Relaxed surfaces of Ni3Cu2Al5 (P4/mmm)

Miller indices refer to the conventional cell with roughly a = 2.9 Å, c = 14.5 Å. A slab's termination, or an adsorbate's site, needn't be the most stable one. Unless it was free, the lattice is the bulk crystal's, which may come from another functional.

A (110) slab (25 Al, 10 Cu and 15 Ni atoms), relaxed in RPBE:
50
Lattice="4.1698 0 0 0 14.8146 0 0 0 22.4796" pbc="T T F"
Al 2.085 1.426 6.985
Cu 0 2.982 7.025
Al 2.085 4.543 7.008
Al 2.085 7.407 7.024
Al 2.085 10.271 7.008
Cu 0 11.833 7.025
Al 2.085 13.389 6.985
Ni 0 0 7.16
Ni 0 5.963 7.179
Ni 0 8.852 7.179
Al 0 1.431 9.118
Al 0 4.525 9.128
Al 0 10.29 9.128
Al 0 13.384 9.118
Ni 2.085 0 9.163
Cu 2.085 2.964 9.188
Ni 2.085 5.954 9.183
Al 0 7.407 9.154
Ni 2.085 8.86 9.183
Cu 2.085 11.85 9.188
Ni 0 0 11.24
Al 2.085 1.408 11.24
Cu 0 2.969 11.24
Al 2.085 4.545 11.24
Ni 0 5.95 11.24
Al 2.085 7.407 11.24
Ni 0 8.864 11.24
Al 2.085 10.27 11.24
Cu 0 11.846 11.24
Al 2.085 13.406 11.24
Ni 2.085 0 13.317
Cu 2.085 2.964 13.291
Ni 2.085 5.954 13.296
Al 0 7.407 13.326
Ni 2.085 8.86 13.296
Cu 2.085 11.85 13.291
Al 0 1.431 13.361
Al 0 4.525 13.352
Al 0 10.29 13.352
Al 0 13.384 13.361
Ni 0 0 15.32
Ni 0 5.963 15.3
Ni 0 8.852 15.3
Al 2.085 1.426 15.494
Cu 0 2.982 15.454
Al 2.085 4.543 15.472
Al 2.085 7.407 15.456
Al 2.085 10.271 15.472
Cu 0 11.833 15.454
Al 2.085 13.389 15.494

A (110) slab with H added as an adsorbate (50 Al, 20 Cu, 1 H and 30 Ni atoms), relaxed in RPBE with the first 60 atoms held:
101
Lattice="8.3396 0 0 0 14.8146 0 0 0 22.4796" pbc="T T F"
Al 2.085 1.426 5.735
Al 6.255 1.426 5.735
Al 2.085 13.389 5.735
Al 6.255 13.389 5.735
Cu 0 2.982 5.775
Cu 4.17 2.982 5.775
Al 2.085 4.543 5.758
Al 6.255 4.543 5.758
Al 2.085 7.407 5.774
Al 6.255 7.407 5.774
Al 2.085 10.271 5.758
Al 6.255 10.271 5.758
Cu 0 11.833 5.775
Cu 4.17 11.833 5.775
Ni 0 0 5.91
Ni 4.17 0 5.91
Ni 0 5.963 5.929
Ni 4.17 5.963 5.929
Ni 0 8.852 5.929
Ni 4.17 8.852 5.929
Ni 2.085 0 7.913
Ni 6.255 0 7.913
Al 0 1.431 7.868
Al 4.17 1.431 7.868
Cu 2.085 2.964 7.938
Cu 6.255 2.964 7.938
Al 0 4.525 7.878
Al 4.17 4.525 7.878
Ni 2.085 5.954 7.933
Ni 6.255 5.954 7.933
Al 0 7.407 7.904
Al 4.17 7.407 7.904
Ni 2.085 8.86 7.933
Ni 6.255 8.86 7.933
Al 0 10.29 7.878
Al 4.17 10.29 7.878
Cu 2.085 11.85 7.938
Cu 6.255 11.85 7.938
Al 0 13.384 7.868
Al 4.17 13.384 7.868
Ni 0 0 9.99
Ni 4.17 0 9.99
Al 2.085 1.408 9.99
Al 6.255 1.408 9.99
Cu 0 2.969 9.99
Cu 4.17 2.969 9.99
Al 2.085 4.545 9.99
Al 6.255 4.545 9.99
Ni 0 5.95 9.99
Ni 4.17 5.95 9.99
Al 2.085 7.407 9.99
Al 6.255 7.407 9.99
Ni 0 8.864 9.99
Ni 4.17 8.864 9.99
Al 2.085 10.27 9.99
Al 6.255 10.27 9.99
Cu 0 11.846 9.99
Cu 4.17 11.846 9.99
Al 2.085 13.406 9.99
Al 6.255 13.406 9.99
Cu 2.086 2.963 12.042
Cu 6.264 2.966 12.047
Al 0.003 7.407 12.033
Cu 6.264 11.849 12.047
Cu 2.086 11.851 12.042
Ni 2.089 0 12.081
Ni 6.259 0 12.081
Al 0.004 1.431 12.124
Al 4.174 1.432 12.122
Al 0.006 4.522 12.129
Al 4.174 4.514 12.102
Ni 2.083 5.959 12.076
Ni 6.268 5.953 12.079
Al 4.178 7.407 12.066
Ni 2.083 8.856 12.076
Ni 6.268 8.862 12.079
Al 0.006 10.292 12.129
Al 4.174 10.3 12.102
Al 0.004 13.384 12.124
Al 4.174 13.383 12.122
Ni 0.006 0 14.089
Ni 4.176 0 14.087
Ni 4.17 5.93 14.06
Ni -0.001 6.036 14.088
Ni -0.001 8.778 14.088
Ni 4.17 8.884 14.06
Cu 0.005 2.963 14.249
Cu 4.178 2.983 14.238
Al 2.084 4.516 14.238
Al 6.268 4.525 14.249
Al 2.163 7.407 14.183
Al 6.186 7.407 14.186
Al 2.084 10.299 14.238
Al 6.268 10.29 14.249
Cu 4.178 11.831 14.238
Cu 0.005 11.851 14.249
Al 2.092 1.43 14.27
Al 6.259 1.429 14.271
Al 2.092 13.385 14.27
Al 6.259 13.385 14.271
H 0.334 7.407 15.052

A (110) slab with H added as an adsorbate (50 Al, 20 Cu, 1 H and 30 Ni atoms), relaxed in RPBE with the first 60 atoms held:
101
Lattice="8.3396 0 0 0 14.8146 0 0 0 22.4796" pbc="T T F"
Al 2.085 1.426 5.735
Al 6.255 1.426 5.735
Al 2.085 13.389 5.735
Al 6.255 13.389 5.735
Cu 0 2.982 5.775
Cu 4.17 2.982 5.775
Al 2.085 4.543 5.758
Al 6.255 4.543 5.758
Al 2.085 7.407 5.774
Al 6.255 7.407 5.774
Al 2.085 10.271 5.758
Al 6.255 10.271 5.758
Cu 0 11.833 5.775
Cu 4.17 11.833 5.775
Ni 0 0 5.91
Ni 4.17 0 5.91
Ni 0 5.963 5.929
Ni 4.17 5.963 5.929
Ni 0 8.852 5.929
Ni 4.17 8.852 5.929
Ni 2.085 0 7.913
Ni 6.255 0 7.913
Al 0 1.431 7.868
Al 4.17 1.431 7.868
Cu 2.085 2.964 7.938
Cu 6.255 2.964 7.938
Al 0 4.525 7.878
Al 4.17 4.525 7.878
Ni 2.085 5.954 7.933
Ni 6.255 5.954 7.933
Al 0 7.407 7.904
Al 4.17 7.407 7.904
Ni 2.085 8.86 7.933
Ni 6.255 8.86 7.933
Al 0 10.29 7.878
Al 4.17 10.29 7.878
Cu 2.085 11.85 7.938
Cu 6.255 11.85 7.938
Al 0 13.384 7.868
Al 4.17 13.384 7.868
Ni 0 0 9.99
Ni 4.17 0 9.99
Al 2.085 1.408 9.99
Al 6.255 1.408 9.99
Cu 0 2.969 9.99
Cu 4.17 2.969 9.99
Al 2.085 4.545 9.99
Al 6.255 4.545 9.99
Ni 0 5.95 9.99
Ni 4.17 5.95 9.99
Al 2.085 7.407 9.99
Al 6.255 7.407 9.99
Ni 0 8.864 9.99
Ni 4.17 8.864 9.99
Al 2.085 10.27 9.99
Al 6.255 10.27 9.99
Cu 0 11.846 9.99
Cu 4.17 11.846 9.99
Al 2.085 13.406 9.99
Al 6.255 13.406 9.99
Cu 2.084 2.969 12.042
Cu 6.265 2.969 12.037
Cu 2.084 11.846 12.042
Cu 6.265 11.846 12.037
Ni 2.097 0 12.089
Ni 6.281 0 12.12
Al 0.01 1.43 12.127
Al 4.186 1.434 12.109
Al 0 4.532 12.098
Al 4.168 4.514 12.116
Ni 2.086 5.952 12.06
Ni 6.249 5.952 12.06
Al 4.168 7.407 12.075
Al 8.338 7.407 12.076
Ni 2.086 8.863 12.06
Ni 6.249 8.863 12.06
Al 0 10.282 12.098
Al 4.168 10.301 12.116
Al 0.01 13.385 12.127
Al 4.186 13.38 12.109
Ni 0.014 0 14.145
Ni 4.174 0 14.056
Ni 4.165 5.963 14.061
Ni 8.334 5.959 14.059
Ni 4.165 8.852 14.061
Ni 8.334 8.855 14.059
Cu 4.159 2.98 14.249
Cu 8.329 3.028 14.2
Al 6.241 4.534 14.247
Al 2.078 7.407 14.22
Al 6.251 7.407 14.218
Al 6.241 10.28 14.247
Cu 4.159 11.835 14.249
Cu 8.329 11.786 14.2
Al 2.089 1.433 14.252
Al 6.245 1.444 14.27
Al 2.084 4.538 14.252
Al 2.084 10.276 14.252
Al 2.089 13.382 14.252
Al 6.245 13.371 14.27
H 0.997 0 15.37

A (110) slab with CH3 added as an adsorbate (50 Al, 1 C, 20 Cu, 3 H and 30 Ni atoms), relaxed in RPBE with the first 60 atoms held:
104
Lattice="8.3396 0 0 0 14.8146 0 0 0 22.4796" pbc="T T F"
Al 2.085 1.426 5.735
Al 6.255 1.426 5.735
Al 2.085 13.389 5.735
Al 6.255 13.389 5.735
Cu 0 2.982 5.775
Cu 4.17 2.982 5.775
Al 2.085 4.543 5.758
Al 6.255 4.543 5.758
Al 2.085 7.407 5.774
Al 6.255 7.407 5.774
Al 2.085 10.271 5.758
Al 6.255 10.271 5.758
Cu 0 11.833 5.775
Cu 4.17 11.833 5.775
Ni 0 0 5.91
Ni 4.17 0 5.91
Ni 0 5.963 5.929
Ni 4.17 5.963 5.929
Ni 0 8.852 5.929
Ni 4.17 8.852 5.929
Ni 2.085 0 7.913
Ni 6.255 0 7.913
Al 0 1.431 7.868
Al 4.17 1.431 7.868
Cu 2.085 2.964 7.938
Cu 6.255 2.964 7.938
Al 0 4.525 7.878
Al 4.17 4.525 7.878
Ni 2.085 5.954 7.933
Ni 6.255 5.954 7.933
Al 0 7.407 7.904
Al 4.17 7.407 7.904
Ni 2.085 8.86 7.933
Ni 6.255 8.86 7.933
Al 0 10.29 7.878
Al 4.17 10.29 7.878
Cu 2.085 11.85 7.938
Cu 6.255 11.85 7.938
Al 0 13.384 7.868
Al 4.17 13.384 7.868
Ni 0 0 9.99
Ni 4.17 0 9.99
Al 2.085 1.408 9.99
Al 6.255 1.408 9.99
Cu 0 2.969 9.99
Cu 4.17 2.969 9.99
Al 2.085 4.545 9.99
Al 6.255 4.545 9.99
Ni 0 5.95 9.99
Ni 4.17 5.95 9.99
Al 2.085 7.407 9.99
Al 6.255 7.407 9.99
Ni 0 8.864 9.99
Ni 4.17 8.864 9.99
Al 2.085 10.27 9.99
Al 6.255 10.27 9.99
Cu 0 11.846 9.99
Cu 4.17 11.846 9.99
Al 2.085 13.406 9.99
Al 6.255 13.406 9.99
Cu 6.254 2.986 12.039
Ni 2.085 5.986 12.038
Cu 2.085 11.82 12.011
Cu 6.255 11.848 12.042
Ni 6.253 14.778 12.048
Al 4.187 1.413 12.125
Al 8.322 1.412 12.126
Al 0.018 4.541 12.078
Al 4.151 4.541 12.078
Ni 6.255 5.962 12.056
Al 4.173 7.419 12.072
Al 8.337 7.418 12.072
Ni 2.085 8.871 12.057
Ni 6.255 8.867 12.052
Al 4.174 10.293 12.107
Al 8.336 10.293 12.108
Al 0.01 13.36 12.096
Al 4.159 13.36 12.096
Ni 2.084 0.032 12.16
Cu 2.084 2.881 12.227
Ni 4.177 5.975 14.045
Ni 8.332 5.973 14.045
Ni 8.32 14.749 14.043
Ni 4.187 14.75 14.042
Cu 4.186 3.023 14.128
Cu 8.321 3.023 14.125
Ni 0.002 8.86 14.058
Ni 4.168 8.86 14.058
Al 6.254 1.416 14.238
Al 2.086 4.591 14.216
Al 6.254 4.551 14.23
Al 2.085 7.419 14.216
Al 6.255 7.418 14.218
Al 2.085 10.289 14.244
Al 6.255 10.274 14.247
Cu 4.182 11.815 14.237
Cu 8.327 11.817 14.237
Al 2.086 13.31 14.213
Al 6.254 13.366 14.266
Al 2.085 1.362 14.613
C 2.066 1.51 16.644
H 3.048 1.834 17.015
H 1.302 2.226 16.978
H 1.833 0.525 17.075

A (110) slab with CH3 added as an adsorbate (50 Al, 1 C, 20 Cu, 3 H and 30 Ni atoms), relaxed in RPBE with the first 60 atoms held:
104
Lattice="8.3396 0 0 0 14.8146 0 0 0 22.4796" pbc="T T F"
Al 2.085 1.426 5.735
Al 6.255 1.426 5.735
Al 2.085 13.389 5.735
Al 6.255 13.389 5.735
Cu 0 2.982 5.775
Cu 4.17 2.982 5.775
Al 2.085 4.543 5.758
Al 6.255 4.543 5.758
Al 2.085 7.407 5.774
Al 6.255 7.407 5.774
Al 2.085 10.271 5.758
Al 6.255 10.271 5.758
Cu 0 11.833 5.775
Cu 4.17 11.833 5.775
Ni 0 0 5.91
Ni 4.17 0 5.91
Ni 0 5.963 5.929
Ni 4.17 5.963 5.929
Ni 0 8.852 5.929
Ni 4.17 8.852 5.929
Ni 2.085 0 7.913
Ni 6.255 0 7.913
Al 0 1.431 7.868
Al 4.17 1.431 7.868
Cu 2.085 2.964 7.938
Cu 6.255 2.964 7.938
Al 0 4.525 7.878
Al 4.17 4.525 7.878
Ni 2.085 5.954 7.933
Ni 6.255 5.954 7.933
Al 0 7.407 7.904
Al 4.17 7.407 7.904
Ni 2.085 8.86 7.933
Ni 6.255 8.86 7.933
Al 0 10.29 7.878
Al 4.17 10.29 7.878
Cu 2.085 11.85 7.938
Cu 6.255 11.85 7.938
Al 0 13.384 7.868
Al 4.17 13.384 7.868
Ni 0 0 9.99
Ni 4.17 0 9.99
Al 2.085 1.408 9.99
Al 6.255 1.408 9.99
Cu 0 2.969 9.99
Cu 4.17 2.969 9.99
Al 2.085 4.545 9.99
Al 6.255 4.545 9.99
Ni 0 5.95 9.99
Ni 4.17 5.95 9.99
Al 2.085 7.407 9.99
Al 6.255 7.407 9.99
Ni 0 8.864 9.99
Ni 4.17 8.864 9.99
Al 2.085 10.27 9.99
Al 6.255 10.27 9.99
Cu 0 11.846 9.99
Cu 4.17 11.846 9.99
Al 2.085 13.406 9.99
Al 6.255 13.406 9.99
Cu 2.062 2.964 12.041
Cu 6.251 2.954 12.02
Cu 2.062 11.851 12.041
Cu 6.251 11.86 12.02
Ni 2.075 0 12.078
Ni 6.244 0 12.081
Al 4.157 1.432 12.119
Al 8.33 1.428 12.12
Al 4.156 4.505 12.093
Al 8.325 4.532 12.148
Ni 2.063 5.945 12.077
Ni 6.246 5.96 12.084
Al 4.153 7.407 12.057
Al 8.328 7.407 12.058
Ni 2.063 8.869 12.077
Ni 6.246 8.855 12.084
Al 4.156 10.309 12.093
Al 8.325 10.283 12.148
Al 4.157 13.383 12.119
Al 8.33 13.387 12.12
Ni 4.176 5.925 14.042
Ni 4.176 8.889 14.042
Ni 4.157 0 14.083
Ni 8.324 0 14.086
Ni 0.001 6.031 14.128
Al 2.178 7.407 14.142
Ni 0.001 8.783 14.128
Cu 8.331 2.947 14.243
Cu 4.145 2.967 14.24
Al 2.073 4.516 14.234
Al 6.235 4.473 14.193
Al 6.185 7.407 14.192
Al 2.073 10.299 14.234
Al 6.235 10.341 14.193
Cu 4.145 11.847 14.24
Cu 8.331 11.868 14.243
Al 2.071 1.425 14.27
Al 6.239 1.431 14.263
Al 2.071 13.389 14.27
Al 6.239 13.384 14.263
C 7.659 7.407 15.861
H 8.208 6.519 16.231
H 8.208 8.295 16.231
H 6.697 7.407 16.408

A (110) slab with CH3 added as an adsorbate (50 Al, 1 C, 20 Cu, 3 H and 30 Ni atoms), relaxed in RPBE with the first 60 atoms held:
104
Lattice="8.3396 0 0 0 14.8146 0 0 0 22.4796" pbc="T T F"
Al 2.085 1.426 5.735
Al 6.255 1.426 5.735
Al 2.085 13.389 5.735
Al 6.255 13.389 5.735
Cu 0 2.982 5.775
Cu 4.17 2.982 5.775
Al 2.085 4.543 5.758
Al 6.255 4.543 5.758
Al 2.085 7.407 5.774
Al 6.255 7.407 5.774
Al 2.085 10.271 5.758
Al 6.255 10.271 5.758
Cu 0 11.833 5.775
Cu 4.17 11.833 5.775
Ni 0 0 5.91
Ni 4.17 0 5.91
Ni 0 5.963 5.929
Ni 4.17 5.963 5.929
Ni 0 8.852 5.929
Ni 4.17 8.852 5.929
Ni 2.085 0 7.913
Ni 6.255 0 7.913
Al 0 1.431 7.868
Al 4.17 1.431 7.868
Cu 2.085 2.964 7.938
Cu 6.255 2.964 7.938
Al 0 4.525 7.878
Al 4.17 4.525 7.878
Ni 2.085 5.954 7.933
Ni 6.255 5.954 7.933
Al 0 7.407 7.904
Al 4.17 7.407 7.904
Ni 2.085 8.86 7.933
Ni 6.255 8.86 7.933
Al 0 10.29 7.878
Al 4.17 10.29 7.878
Cu 2.085 11.85 7.938
Cu 6.255 11.85 7.938
Al 0 13.384 7.868
Al 4.17 13.384 7.868
Ni 0 0 9.99
Ni 4.17 0 9.99
Al 2.085 1.408 9.99
Al 6.255 1.408 9.99
Cu 0 2.969 9.99
Cu 4.17 2.969 9.99
Al 2.085 4.545 9.99
Al 6.255 4.545 9.99
Ni 0 5.95 9.99
Ni 4.17 5.95 9.99
Al 2.085 7.407 9.99
Al 6.255 7.407 9.99
Ni 0 8.864 9.99
Ni 4.17 8.864 9.99
Al 2.085 10.27 9.99
Al 6.255 10.27 9.99
Cu 0 11.846 9.99
Cu 4.17 11.846 9.99
Al 2.085 13.406 9.99
Al 6.255 13.406 9.99
Cu 6.256 2.935 12.042
Ni 6.256 5.987 12.028
Ni 2.086 8.887 12.042
Cu 6.255 11.846 12.031
Cu 2.086 11.852 12.036
Al 0.019 1.407 12.089
Al 4.152 1.407 12.088
Al 4.189 4.533 12.115
Al 8.322 4.534 12.114
Ni 2.086 5.913 12.138
Al 0.011 7.428 12.056
Al 4.161 7.428 12.054
Ni 6.255 8.872 12.061
Al 4.173 10.304 12.106
Al 8.338 10.304 12.106
Al 4.175 13.368 12.118
Al 8.336 13.368 12.118
Ni 2.086 14.777 12.062
Ni 6.256 14.802 12.078
Cu 2.086 3.044 12.234
Ni 4.192 6.022 14.014
Ni 8.321 6.019 14.017
Cu 4.191 2.931 14.128
Cu 8.322 2.934 14.128
Ni 4.175 8.871 14.051
Ni 8.337 8.872 14.052
Ni 4.179 14.797 14.073
Ni 8.335 14.796 14.072
Al 2.087 1.365 14.244
Al 6.256 4.543 14.213
Al 6.257 7.425 14.223
Al 2.086 7.456 14.182
Al 2.087 10.293 14.247
Al 6.256 10.293 14.244
Cu 0.002 11.827 14.244
Cu 4.171 11.828 14.244
Al 6.257 1.408 14.26
Al 2.087 13.366 14.266
Al 6.257 13.365 14.262
Al 2.088 4.591 14.581
C 2.099 4.507 16.614
H 2.053 3.467 16.967
H 3.018 4.971 16.997
H 1.23 5.054 17.006

A (110) slab (50 Al, 20 Cu and 30 Ni atoms), relaxed in RPBE with the first 60 atoms held:
100
Lattice="8.3396 0 0 0 14.8146 0 0 0 22.4796" pbc="T T F"
Al 2.085 1.426 5.735
Al 6.255 1.426 5.735
Al 2.085 13.389 5.735
Al 6.255 13.389 5.735
Cu 0 2.982 5.775
Cu 4.17 2.982 5.775
Al 2.085 4.543 5.758
Al 6.255 4.543 5.758
Al 2.085 7.407 5.774
Al 6.255 7.407 5.774
Al 2.085 10.271 5.758
Al 6.255 10.271 5.758
Cu 0 11.833 5.775
Cu 4.17 11.833 5.775
Ni 0 0 5.91
Ni 4.17 0 5.91
Ni 0 5.963 5.929
Ni 4.17 5.963 5.929
Ni 0 8.852 5.929
Ni 4.17 8.852 5.929
Ni 2.085 0 7.913
Ni 6.255 0 7.913
Al 0 1.431 7.868
Al 4.17 1.431 7.868
Cu 2.085 2.964 7.938
Cu 6.255 2.964 7.938
Al 0 4.525 7.878
Al 4.17 4.525 7.878
Ni 2.085 5.954 7.933
Ni 6.255 5.954 7.933
Al 0 7.407 7.904
Al 4.17 7.407 7.904
Ni 2.085 8.86 7.933
Ni 6.255 8.86 7.933
Al 0 10.29 7.878
Al 4.17 10.29 7.878
Cu 2.085 11.85 7.938
Cu 6.255 11.85 7.938
Al 0 13.384 7.868
Al 4.17 13.384 7.868
Ni 0 0 9.99
Ni 4.17 0 9.99
Al 2.085 1.408 9.99
Al 6.255 1.408 9.99
Cu 0 2.969 9.99
Cu 4.17 2.969 9.99
Al 2.085 4.545 9.99
Al 6.255 4.545 9.99
Ni 0 5.95 9.99
Ni 4.17 5.95 9.99
Al 2.085 7.407 9.99
Al 6.255 7.407 9.99
Ni 0 8.864 9.99
Ni 4.17 8.864 9.99
Al 2.085 10.27 9.99
Al 6.255 10.27 9.99
Cu 0 11.846 9.99
Cu 4.17 11.846 9.99
Al 2.085 13.406 9.99
Al 6.255 13.406 9.99
Cu 2.085 2.961 12.046
Cu 6.255 2.964 12.043
Cu 2.085 11.851 12.042
Cu 6.255 11.853 12.042
Ni 2.085 0.004 12.079
Ni 6.255 0 12.081
Al -0.001 1.433 12.125
Al 4.172 1.433 12.125
Al 0.002 4.517 12.113
Al 4.169 4.517 12.113
Ni 6.255 5.95 12.062
Ni 2.085 5.951 12.057
Al 0.001 7.404 12.08
Al 4.169 7.404 12.08
Ni 2.085 8.86 12.06
Ni 6.255 8.859 12.06
Al 0 10.293 12.112
Al 4.171 10.293 12.112
Al 0.002 13.385 12.124
Al 4.169 13.385 12.124
Ni 0 0.001 14.089
Ni 4.171 0.001 14.089
Ni 0.005 5.952 14.064
Ni 4.166 5.952 14.064
Ni 4.173 8.851 14.062
Ni 8.338 8.851 14.062
Cu 0.002 2.984 14.249
Cu 4.17 2.984 14.248
Al 2.086 4.53 14.242
Al 6.256 4.53 14.25
Al 2.086 7.405 14.225
Al 6.255 7.401 14.219
Al 2.086 10.28 14.244
Al 6.255 10.283 14.243
Cu 0.002 11.832 14.235
Cu 4.17 11.832 14.235
Al 2.086 1.429 14.274
Al 6.255 1.433 14.267
Al 2.086 13.383 14.266
Al 6.256 13.381 14.268
